Relaxed structures from a DFT study of gaseous InMe(Me-amd); name: (N,N'-dimethylacetamidinato)(methyl)indium

They can include metastable forms and fragments. An ion may have rearranged or come apart. Learned potentials proposed many of the starting structures.

The neutral form of InMe(Me-amd) (5 C, 12 H, 1 In and 2 N atoms, doublet), relaxed in ωB97X-D3(BJ):
20
pbc="F F F"
In -1.226 -0.016 -1.725
C 0.211 0.385 -3.315
H 0.237 -0.449 -4.031
H 1.205 0.505 -2.857
H -0.057 1.306 -3.855
C 0.154 -2.501 0.317
N -0.272 -1.176 -0.07
C -0.162 -0.111 0.711
C 0.43 -0.132 2.097
N -0.627 1.006 0.166
C -0.606 2.273 0.858
H 1.24 -2.562 0.515
H -0.377 -2.881 1.21
H -0.062 -3.198 -0.506
H 1.254 0.595 2.165
H -0.332 0.17 2.831
H 0.811 -1.122 2.373
H -1.06 3.041 0.215
H 0.42 2.613 1.097
H -1.181 2.256 1.803

The cation of InMe(Me-amd) (5 C, 12 H, 1 In and 2 N atoms, charge +1, singlet), relaxed in ωB97X-D3(BJ):
20
pbc="F F F"
In -0.027 0.17 -1.661
C -0.049 0.387 -3.738
H -0.392 -0.549 -4.201
H 0.971 0.614 -4.08
H -0.72 1.211 -4.013
C 0.376 -2.5 0.385
N 0.168 -1.11 0.007
C 0.014 -0.099 0.863
C 0.03 -0.227 2.351
N -0.165 1.068 0.24
C -0.356 2.335 0.93
H 1.308 -2.631 0.958
H -0.467 -2.893 0.974
H 0.457 -3.107 -0.527
H 0.788 0.45 2.773
H -0.946 0.085 2.754
H 0.24 -1.251 2.678
H -0.509 3.129 0.187
H 0.524 2.605 1.535
H -1.242 2.311 1.584

The anion of InMe(Me-amd) (5 C, 12 H, 1 In and 2 N atoms, charge -1, singlet), relaxed in ωB97X-D3(BJ):
20
pbc="F F F"
In -1.645 -0.077 -1.847
C 0.247 0.359 -3.036
H 0.443 -0.438 -3.78
H 1.115 0.425 -2.355
H 0.16 1.314 -3.591
C 0.122 -2.481 0.273
N -0.344 -1.187 -0.142
C -0.194 -0.103 0.598
C 0.497 -0.103 1.953
N -0.7 1.011 0.094
C -0.625 2.255 0.806
H 1.227 -2.546 0.38
H -0.318 -2.836 1.23
H -0.162 -3.222 -0.494
H 1.316 0.633 1.961
H -0.214 0.196 2.741
H 0.911 -1.086 2.215
H -1.143 3.034 0.222
H 0.415 2.618 0.964
H -1.109 2.235 1.807
